Relaxed structures from a DFT study of one Mn atom on free-standing monolayer 1T-TiS2 with two S vacancies, one in each face and as close as they can be

They can include metastable forms and reference structures, such as a clean host or a free molecule. Learned potentials proposed many of the starting structures, and made any amorphous part.

A slab (MnS30Ti16, net moment 1 μB), relaxed in r2SCAN+rVV10:
47
Lattice="13.645 0 0 -6.8225 11.8169 0 0 0 17" pbc="T T F"
S 0.981 2.639 6.739
S 10.823 2.608 6.845
S 7.498 2.549 7.021
S 4.337 2.572 7.006
S -0.916 5.531 7.048
S 2.616 5.512 7.102
S 9.229 5.51 7.11
S -0.87 11.309 7.138
S 5.907 5.45 7.217
S -2.628 8.381 7.175
S 0.871 8.43 7.198
S 7.579 8.346 7.314
S -4.514 11.231 7.26
S 4.289 8.396 7.354
S 2.843 11.348 7.487
Ti -0.874 2.059 7.862
Ti 2.682 1.526 8.201
Ti 9.053 1.655 8.34
Ti 10.949 4.5 8.411
Ti 0.842 4.599 8.353
Ti -0.888 7.444 8.525
Ti 5.87 1.488 8.551
Ti 4.249 4.429 8.571
Ti 7.569 4.509 8.623
Ti 2.463 7.304 8.65
Ti -2.533 10.352 8.556
Ti 0.818 10.384 8.614
Ti 9.411 7.289 8.651
Ti 5.929 7.246 8.82
Ti 7.747 10.025 8.795
Ti 4.199 10.008 8.92
S 12.932 0.091 9.119
S -0.913 3.447 9.745
S 4.1 0.533 9.884
S 7.654 0.585 9.936
S 2.398 3.313 9.872
S 9.388 3.381 9.879
S 5.889 3.428 9.998
S -2.549 6.375 9.977
S 0.753 6.36 9.976
S -0.89 9.38 9.99
S 4.153 6.279 10.097
S 7.717 6.31 10.131
S -4.23 9.323 10.127
Mn 0.692 1.744 10.164
S 2.467 9.304 10.183
S 5.989 9.178 10.261

A slab (MnS30Ti16, net moment 5 μB), relaxed in r2SCAN+rVV10:
47
Lattice="13.645 0 0 -6.8225 11.8169 0 0 0 17" pbc="T T F"
S 0.853 2.373 6.945
S 4.37 2.492 6.866
S 11.02 2.5 6.874
S -0.838 5.414 6.91
S 2.628 5.398 6.896
S 9.358 5.371 6.897
S 7.705 8.244 6.874
S -2.526 8.337 6.91
S 0.876 8.353 6.929
S -4.317 11.323 6.946
S -0.809 11.349 6.894
S 7.689 2.459 6.95
S 6.003 5.381 6.951
S 4.289 8.418 7.015
S 2.638 11.277 7.014
Ti 2.791 1.581 8.166
Ti 9.39 1.497 8.324
Ti -0.937 1.859 8.281
Ti -2.604 4.533 8.335
Ti 0.917 4.495 8.293
Ti -4.174 7.249 8.339
Ti 2.516 7.284 8.346
Ti 6.016 7.341 8.328
Ti -0.833 7.37 8.3
Ti -5.657 10.025 8.28
Ti -2.445 10.32 8.294
Ti 0.769 10.311 8.345
Ti 6.077 1.451 8.394
Ti 7.689 4.411 8.422
Ti 4.325 4.495 8.395
Ti 3.978 10.147 8.553
S 4.225 0.498 9.699
S 11.212 0.489 9.684
S 2.569 3.365 9.699
S 6.056 9.424 9.684
S 7.685 0.472 9.783
S 5.99 3.429 9.791
S 9.406 3.428 9.775
S -0.818 3.497 9.787
S -2.509 6.397 9.797
S 0.843 6.366 9.768
S 4.274 6.376 9.785
S 7.698 6.385 9.778
S -4.177 9.314 9.786
S -0.862 9.318 9.769
S 2.445 9.26 9.894
Mn 6.593 11.657 10.134

A slab (MnS30Ti16, net moment 1 μB), relaxed in r2SCAN+rVV10:
47
Lattice="13.645 0 0 -6.8225 11.8169 0 0 0 17" pbc="T T F"
S 0.835 2.392 6.947
S 4.356 2.517 6.867
S 11.01 2.514 6.875
S -0.858 5.432 6.899
S 2.613 5.423 6.902
S 9.344 5.396 6.902
S 7.683 8.284 6.877
S -2.549 8.358 6.898
S 0.859 8.376 6.926
S -4.333 11.346 6.945
S -0.818 11.373 6.899
S 7.678 2.483 6.952
S 5.987 5.41 6.954
S 4.271 8.448 7.03
S 2.628 11.295 7.026
Ti 2.777 1.604 8.166
Ti 9.376 1.523 8.336
Ti -0.953 1.865 8.288
Ti -2.619 4.543 8.33
Ti 0.887 4.504 8.288
Ti -4.199 7.279 8.333
Ti 2.494 7.301 8.34
Ti -0.856 7.388 8.29
Ti 6.007 7.366 8.338
Ti -5.685 10.065 8.292
Ti -2.478 10.337 8.285
Ti 0.744 10.332 8.341
Ti 6.062 1.478 8.395
Ti 7.674 4.434 8.418
Ti 4.311 4.515 8.4
Ti 3.963 10.172 8.578
S 4.207 0.518 9.696
S 11.185 0.517 9.704
S 2.551 3.387 9.695
S 6.038 9.435 9.702
S 7.665 0.494 9.785
S -0.837 3.525 9.784
S 5.976 3.453 9.793
S 9.391 3.456 9.78
S -2.528 6.42 9.785
S 0.824 6.39 9.76
S 4.258 6.398 9.786
S 7.687 6.409 9.781
S -4.189 9.333 9.784
S -0.879 9.339 9.761
S 2.422 9.278 9.9
Mn 6.563 11.672 10.133

A slab (MnS30Ti16, net moment 3 μB), relaxed in r2SCAN+rVV10:
47
Lattice="13.645 0 0 -6.8225 11.8169 0 0 0 17" pbc="T T F"
S 1.012 2.88 6.572
S 11.006 2.469 6.927
S 4.4 2.573 6.869
S 7.585 2.509 7.001
S -0.931 5.562 6.993
S 9.282 5.524 7.129
S 2.667 5.573 7.08
S 6 5.462 7.16
S -0.835 11.231 7.19
S 0.901 8.412 7.253
S -2.617 8.46 7.262
S 4.317 8.419 7.439
S 7.577 8.412 7.394
S -5.599 11.771 7.412
S 2.897 11.296 7.531
Ti -0.589 1.763 7.825
Ti 2.631 1.747 8.03
Ti 9.118 1.613 8.341
Ti 0.851 4.572 8.28
Ti 10.999 4.419 8.356
Ti 5.851 1.464 8.464
Ti 4.338 4.494 8.497
Ti -0.849 7.334 8.535
Ti 7.63 4.481 8.594
Ti 2.484 7.285 8.672
Ti 9.402 7.338 8.686
Ti 0.947 10.385 8.68
Ti 5.923 7.212 8.838
Ti -2.296 10.242 8.757
Ti 7.506 10.019 8.986
Ti 4.181 10 9.07
S 12.655 0.064 9.566
S -0.823 3.367 9.631
S 3.961 0.539 9.661
S 2.396 3.321 9.786
S 7.66 0.613 9.934
S 5.913 3.396 9.919
S 9.443 3.363 9.867
S -2.536 6.308 9.952
S 0.765 6.327 9.968
S 4.152 6.221 10.111
S 7.754 6.257 10.124
S -0.796 9.316 10.121
S -4.262 9.41 10.106
Mn 0.706 1.655 10.21
S 2.449 9.249 10.288
S 5.922 9.019 10.428

A slab (MnS30Ti16, net moment 1 μB), relaxed in r2SCAN+rVV10:
47
Lattice="13.645 0 0 -6.8225 11.8169 0 0 0 17" pbc="T T F"
S 7.665 2.447 6.747
S 0.892 2.521 6.692
S 4.317 2.498 6.687
S 11.098 2.466 6.716
S 9.373 5.416 6.743
S -0.861 5.466 6.691
S 2.642 5.48 6.699
S 6.049 5.439 6.755
S 0.896 8.369 6.805
S -2.552 8.443 6.887
S 7.699 8.418 6.942
S -0.882 11.25 6.854
S 2.667 11.274 6.895
S 4.34 8.474 6.97
Ti 0.888 4.542 8.05
Ti -0.877 1.83 8.142
Ti 2.693 1.843 8.137
Ti 11.037 4.487 8.141
Ti 6.019 1.461 8.187
Ti 9.306 1.505 8.157
Ti 7.701 4.415 8.213
Ti 4.366 4.507 8.157
Ti -0.779 7.298 8.157
Ti 2.55 7.292 8.194
Ti 0.879 10.327 8.229
Ti -4.139 7.246 8.26
Ti 5.949 7.219 8.293
Ti -2.253 10.173 8.46
Ti 3.974 10.175 8.521
S 0.906 0.187 8.693
Ti 7.744 9.701 8.778
S 4.119 0.484 9.454
S 7.663 0.524 9.63
S 11.141 0.576 9.584
S 5.984 3.424 9.591
S 9.408 3.445 9.595
S -0.796 3.527 9.586
S 2.563 3.529 9.591
S -2.466 6.324 9.649
S 0.867 6.385 9.606
S 4.227 6.329 9.674
S 7.711 6.31 9.667
S -0.713 9.257 9.772
S 2.425 9.251 9.813
S -4.036 9.179 9.891
S 5.838 9.182 10.014
Mn 6.194 11.424 10.313

A slab (MnS30Ti16, net moment 1 μB), relaxed in r2SCAN+rVV10:
47
Lattice="13.645 0 0 -6.8225 11.8169 0 0 0 17" pbc="T T F"
S 11.191 2.538 6.839
S 0.98 2.781 6.788
S 4.389 2.517 6.886
Mn 11.423 0.246 6.955
S 7.708 2.426 7.006
S -0.862 5.528 7.003
S 2.7 5.518 6.978
S 6.078 5.424 7.07
S 9.379 5.433 7.075
S 0.883 8.327 7.124
S 2.569 11.126 7.077
S -0.881 11.215 7.131
S -2.578 8.427 7.209
S 4.364 8.395 7.222
S 7.7 8.373 7.282
S 0.91 0.067 7.967
Ti 2.702 1.799 8.214
Ti -0.644 1.961 8.265
Ti 0.968 4.612 8.344
Ti 5.974 1.448 8.441
Ti 9.286 1.451 8.425
Ti -2.536 4.482 8.439
Ti 4.374 4.494 8.437
Ti 7.714 4.359 8.528
Ti -0.789 7.329 8.486
Ti 2.529 7.285 8.523
Ti 0.902 10.327 8.533
Ti 9.474 7.213 8.612
Ti 5.954 7.19 8.653
Ti -2.283 10.19 8.728
Ti 4.077 10.011 8.829
Ti 7.685 9.817 8.981
S 11.476 0.44 9.378
S 4.041 0.495 9.662
S 2.558 3.433 9.78
S 9.473 3.351 9.841
S -0.748 3.543 9.844
S 7.7 0.484 9.9
S 5.988 3.374 9.876
S 0.853 6.404 9.938
S -2.477 6.318 9.969
S 4.231 6.288 9.993
S 7.733 6.255 10.002
S 2.413 9.242 10.108
S -4.13 9.262 10.131
S -0.762 9.292 10.067
S 5.887 9.202 10.212

A slab (MnS30Ti16, net moment 3 μB), relaxed in r2SCAN+rVV10:
47
Lattice="13.645 0 0 -6.8225 11.8169 0 0 0 17" pbc="T T F"
S 7.646 8.019 6.868
S -4.011 11.462 6.868
S 4.446 2.51 7.081
S 5.982 5.171 7.081
S 9.374 5.211 7.149
S -0.716 11.369 7.149
S 0.843 2.386 7.211
S 7.722 2.392 7.247
S 10.967 2.467 7.161
S -0.881 5.415 7.224
S 2.532 5.389 7.185
S 0.803 8.332 7.224
S 4.289 8.353 7.212
S 2.457 11.362 7.161
S -2.685 8.401 7.297
S 6.124 11.193 7.494
Ti -5.553 10.057 7.727
Ti 2.841 1.631 8.33
Ti 5.941 7 8.331
Ti 12.628 1.687 8.445
Ti 3.963 10.314 8.445
Ti 9.336 7.043 8.461
Ti -2.322 10.486 8.462
Ti 0.845 4.44 8.603
Ti 4.247 4.399 8.631
Ti 2.51 7.325 8.603
Ti -0.912 7.377 8.643
Ti 9.409 1.418 8.732
Ti 6.125 1.488 8.724
Ti 7.707 4.228 8.724
Ti -2.562 4.439 8.679
Ti 0.807 10.275 8.679
S 4.166 0.486 9.92
S 7.595 6.425 9.921
S -5.21 9.86 9.932
Mn 6.421 11.024 9.915
S 2.533 3.336 9.955
S -0.82 3.364 10.031
S -2.647 6.427 10.04
S 0.831 6.371 10.034
S 4.31 6.415 9.955
S 2.609 9.304 10.032
S -0.956 9.355 10.041
S 7.682 0.427 10.132
S 11.241 0.361 10.069
S 5.945 3.418 10.104
S 9.404 3.409 10.132

A slab (MnS30Ti16, net moment 1 μB), relaxed in r2SCAN+rVV10:
47
Lattice="13.645 0 0 -6.8225 11.8169 0 0 0 17" pbc="T T F"
S 0.981 2.487 6.548
S 4.454 2.51 6.637
S -4.143 11.299 6.555
S 7.641 8.177 6.703
S 10.819 2.414 6.848
S 6.007 5.263 6.772
S 9.335 5.302 6.827
S -0.886 5.352 6.845
S 2.623 5.511 6.813
S -2.52 8.259 6.797
S -0.772 11.289 6.825
S 7.664 2.388 6.932
S 0.91 8.364 6.937
S 2.56 11.329 7.154
S 4.413 8.638 7.345
Ti -0.861 1.825 7.725
Ti 2.838 1.589 7.836
Ti -5.548 10.07 7.807
Ti 0.978 4.505 8.106
Ti 5.978 7.019 8.165
Ti 9.408 7.225 8.22
Ti -0.87 7.313 8.225
Ti -2.453 10.285 8.152
Ti 6.014 1.423 8.302
Ti 4.298 4.382 8.258
Ti 10.962 4.45 8.278
Ti 7.674 4.287 8.363
Ti 2.582 7.396 8.373
Ti 0.691 10.272 8.407
S 6.267 11.362 8.523
Ti 9.19 1.498 8.588
Ti 3.851 10.496 8.774
S 4.074 0.467 9.497
S -0.769 3.29 9.545
S 2.514 3.272 9.475
S -4.342 9.355 9.539
S 5.916 3.388 9.724
S 0.859 6.278 9.659
S 4.306 6.321 9.699
S -2.538 6.369 9.681
S 7.636 6.415 9.676
S -0.985 9.252 9.721
S 9.387 3.509 9.843
S 7.423 0.419 9.854
S 2.35 9.221 9.957
Mn 12.598 1.1 10.253
S 10.489 0.354 10.452

A slab (MnS30Ti16, net moment 3 μB), relaxed in r2SCAN+rVV10:
47
Lattice="13.645 0 0 -6.8225 11.8169 0 0 0 17" pbc="T T F"
S 0.813 2.378 6.946
S 4.334 2.504 6.866
S 10.989 2.499 6.874
S -0.88 5.419 6.897
S 2.591 5.411 6.901
S 9.321 5.383 6.898
S -2.571 8.346 6.896
S 7.659 8.272 6.875
S 0.837 8.363 6.926
S -4.354 11.333 6.943
S -0.84 11.359 6.899
S 7.655 2.469 6.951
S 5.964 5.397 6.954
S 4.249 8.436 7.03
S 2.606 11.281 7.026
Ti 2.755 1.59 8.165
Ti 9.352 1.51 8.335
Ti -0.975 1.851 8.288
Ti 0.864 4.49 8.286
Ti 11.003 4.53 8.327
Ti 2.473 7.289 8.34
Ti 9.424 7.267 8.329
Ti -0.878 7.375 8.288
Ti 5.985 7.351 8.337
Ti -5.708 10.053 8.29
Ti -2.502 10.325 8.286
Ti 0.722 10.319 8.341
Ti 6.039 1.465 8.395
Ti 7.652 4.42 8.416
Ti 4.289 4.501 8.401
Ti 3.941 10.159 8.579
S 4.185 0.505 9.695
S 11.164 0.505 9.705
S 2.528 3.375 9.694
S 6.017 9.421 9.703
S 7.642 0.48 9.785
S 5.955 3.44 9.793
S 9.369 3.443 9.778
S -0.86 3.512 9.782
S -2.55 6.407 9.782
S 0.801 6.377 9.757
S 4.235 6.384 9.786
S 7.666 6.395 9.779
S -4.211 9.319 9.782
S -0.901 9.326 9.759
S 2.4 9.266 9.901
Mn 6.541 11.658 10.134

A slab (MnS30Ti16), relaxed in r2SCAN+rVV10:
47
Lattice="13.645 0 0 -6.8225 11.8169 0 0 0 17" pbc="T T F"
S 4.134 7.819 6.467
S 7.775 8.329 6.681
S -4.113 11.381 6.76
S 4.367 2.449 6.937
S 5.997 5.246 6.878
S -2.466 8.352 6.872
S -0.672 11.397 6.941
S 0.882 8.444 6.996
S 7.841 2.514 7.113
S 2.352 5.151 7.079
S 9.476 5.357 7.063
S 2.798 11.566 7.084
S -0.824 5.373 7.284
S 11.391 2.504 7.623
Ti 3.703 9.593 7.782
Ti 5.949 7.283 8.018
Ti -5.701 10.213 8.025
Mn 11.785 0.091 8.117
Ti -2.446 10.362 8.231
Ti 2.902 1.389 8.338
Ti 2.483 7.144 8.312
Ti -4.247 7.371 8.282
Ti 6.12 1.533 8.449
Ti 4.288 4.374 8.416
Ti -0.9 7.538 8.396
Ti 7.684 4.516 8.474
Ti 0.786 10.391 8.486
S 0.521 0.759 8.669
Ti 9.311 1.687 8.784
Ti -2.598 4.687 8.771
Ti 0.819 4.746 8.855
S 5.745 9.7 8.889
Ti -1.155 2.06 9.621
S 4.353 6.432 9.642
S -4.343 9.49 9.636
S 7.571 6.609 9.669
S 2.587 9.256 9.706
S 4.306 0.45 9.804
S 2.508 3.28 9.752
S -0.851 9.442 9.827
S 5.946 3.493 9.873
S -2.647 6.738 9.927
S 7.663 0.485 9.97
S 0.882 6.65 10.019
S 9.261 3.666 10.089
S 10.986 0.628 10.403
S -0.904 4.086 10.533

A slab (MnS30Ti16, net moment 3 μB), relaxed in r2SCAN+rVV10:
47
Lattice="13.645 0 0 -6.8225 11.8169 0 0 0 17" pbc="T T F"
S -4.063 11.491 6.628
S 4.421 2.593 6.844
S 7.538 8.11 6.844
S -2.603 8.372 6.942
S -0.725 11.374 6.935
S 0.815 2.385 6.962
S 7.653 2.535 6.969
S 11.012 2.457 7.017
S 9.311 5.375 6.959
S -0.895 5.452 6.964
S 2.58 5.46 6.978
S 0.862 8.407 7.049
S 5.945 5.412 7.071
S 4.259 8.453 7.235
S 2.779 11.295 7.358
Ti -5.539 10.122 7.684
Ti 2.83 1.639 8.065
Ti 0.866 4.525 8.346
Ti 9.383 7.249 8.341
Ti -2.451 10.416 8.252
Ti 5.997 1.496 8.423
Ti 9.134 1.592 8.38
Ti -0.924 1.906 8.361
Ti 11.009 4.537 8.402
Ti -0.908 7.421 8.352
Ti 4.272 4.527 8.467
Ti 7.593 4.471 8.512
Ti 2.427 7.283 8.502
Ti 0.778 10.356 8.494
Ti 5.931 7.382 8.558
Ti 4.052 10.03 8.907
S -4.443 9.549 9.611
S 4.147 0.52 9.67
S 2.511 3.327 9.693
S 12.081 0.189 9.782
S 9.37 3.421 9.847
S -2.59 6.47 9.821
S -0.958 9.372 9.799
S 7.649 0.527 9.891
S 5.943 3.45 9.87
S -0.87 3.559 9.855
S 4.14 6.292 9.934
S 0.737 6.37 9.854
S 7.73 6.402 9.874
Mn 7.064 10.606 9.923
S 2.336 9.236 10.098
S 5.666 8.905 10.372

A slab (MnS30Ti16, net moment 5 μB), relaxed in r2SCAN+rVV10:
47
Lattice="13.645 0 0 -6.8225 11.8169 0 0 0 17" pbc="T T F"
S 0.986 2.521 6.582
S 10.992 2.489 6.626
S 4.368 2.474 6.73
S -0.864 5.431 6.736
S 2.701 5.462 6.709
S 7.673 2.426 6.805
S 6.079 5.436 6.83
S 9.337 5.444 6.815
S 0.903 8.345 6.822
S 4.367 8.407 6.942
S -0.872 11.234 6.904
S 2.687 11.233 6.91
S -2.553 8.422 6.954
S 7.716 8.507 7.078
Ti -0.843 1.83 7.868
Ti 0.952 4.596 8.034
Ti 9.361 1.491 8.148
Ti 2.687 1.83 8.125
Ti 11.025 4.504 8.138
Ti 6.026 1.42 8.247
Ti 4.375 4.505 8.189
Ti -0.741 7.278 8.223
Ti 2.555 7.297 8.228
Ti 7.692 4.416 8.293
Ti 0.907 10.288 8.252
Ti 5.928 7.25 8.377
Ti -4.136 7.258 8.362
Ti -2.229 10.134 8.512
Ti 4.034 10.099 8.498
S 0.888 0.237 8.77
Ti 7.717 9.747 8.926
S 11.273 0.482 9.44
S 4.13 0.476 9.473
S -0.753 3.458 9.538
S 7.722 0.507 9.637
S 5.992 3.406 9.641
S 9.459 3.389 9.609
S 2.576 3.504 9.595
S -2.452 6.296 9.698
S 0.903 6.341 9.661
S 4.242 6.313 9.73
S 7.722 6.292 9.744
S -0.671 9.236 9.82
S 2.467 9.232 9.822
S -4.035 9.2 9.982
S 5.823 9.198 9.999
Mn -0.439 1.319 10.418

A slab (MnS30Ti16, net moment 3 μB), relaxed in r2SCAN+rVV10:
47
Lattice="13.645 0 0 -6.8225 11.8169 0 0 0 17" pbc="T T F"
S -4.117 11.203 6.746
Mn 11.79 0.268 6.839
S 4.363 2.502 6.818
S -2.498 8.278 6.884
S 7.693 8.314 6.887
S -0.69 11.349 6.904
S 7.774 2.52 7.022
S 5.971 5.445 7.013
S 9.406 5.386 7.037
S 0.915 8.419 7.009
S -0.802 5.369 7.126
S 2.493 5.469 7.071
S 4.317 8.519 7.121
S 2.756 11.387 7.132
S 11.142 2.502 7.272
S 0.282 0.647 7.894
Ti 2.888 1.349 8.089
Ti -5.726 10.109 8.221
Ti -2.406 10.301 8.194
Ti 6.076 1.503 8.351
Ti 4.26 4.467 8.379
Ti -4.198 7.302 8.365
Ti -0.862 7.52 8.384
Ti 0.872 10.349 8.429
Ti 7.657 4.476 8.483
Ti 5.955 7.356 8.46
Ti 2.597 7.463 8.453
Ti 9.213 1.563 8.638
Ti -2.546 4.58 8.602
Ti 0.861 4.799 8.66
Ti 4.157 10.235 8.801
Ti 12.319 1.786 9.149
S 2.394 3.201 9.509
S 4.247 0.473 9.658
S -4.19 9.419 9.702
S 6.174 9.515 9.748
S 5.906 3.456 9.804
S 7.706 6.46 9.84
S -0.849 9.419 9.801
S 7.575 0.484 9.91
S 4.288 6.391 9.862
S -2.561 6.576 9.899
S 9.311 3.546 9.96
S 0.87 6.592 9.984
S 2.428 9.338 9.999
S -0.848 3.75 10.168
S 10.895 0.463 10.254

A slab (MnS30Ti16, net moment 7 μB), relaxed in r2SCAN+rVV10:
47
Lattice="13.645 0 0 -6.8225 11.8169 0 0 0 17" pbc="T T F"
Mn 12.703 1.052 6.577
S 7.674 8.084 7.029
S -4.078 11.363 7.013
S 4.391 2.469 7.196
S 5.963 5.188 7.201
S 9.397 5.259 7.32
S -2.512 8.267 7.269
S -0.787 11.289 7.292
S 7.675 2.38 7.375
S -0.859 5.321 7.395
S 2.505 5.378 7.372
S 0.856 8.316 7.361
S 2.48 11.331 7.418
S 11.006 2.377 7.473
S 4.323 8.468 7.536
S 0.75 2.299 7.558
Ti -5.503 9.999 8.082
S 6.149 11.167 8.219
Ti 2.852 1.547 8.506
Ti 5.958 6.99 8.498
Ti -2.446 10.288 8.639
Ti 9.41 7.203 8.654
Ti -0.872 7.355 8.73
Ti 6.039 1.424 8.802
Ti 7.71 4.273 8.806
Ti 4.252 4.357 8.769
Ti 2.548 7.31 8.766
Ti 0.716 10.247 8.815
Ti -2.591 4.516 8.868
Ti 0.831 4.463 8.857
Ti 3.877 10.389 8.881
Ti 9.206 1.452 8.981
Ti 12.477 1.642 9.136
S -4.424 9.381 9.933
S 4.155 0.422 10.065
S 2.546 3.28 10.097
S 4.33 6.366 10.107
S 7.604 6.417 10.059
S 5.947 3.384 10.192
S -2.592 6.448 10.209
S 0.862 6.38 10.213
S -0.953 9.273 10.192
S 7.541 0.391 10.298
S 9.351 3.463 10.286
S 2.474 9.269 10.284
S 10.959 0.405 10.423
S -0.85 3.539 10.38
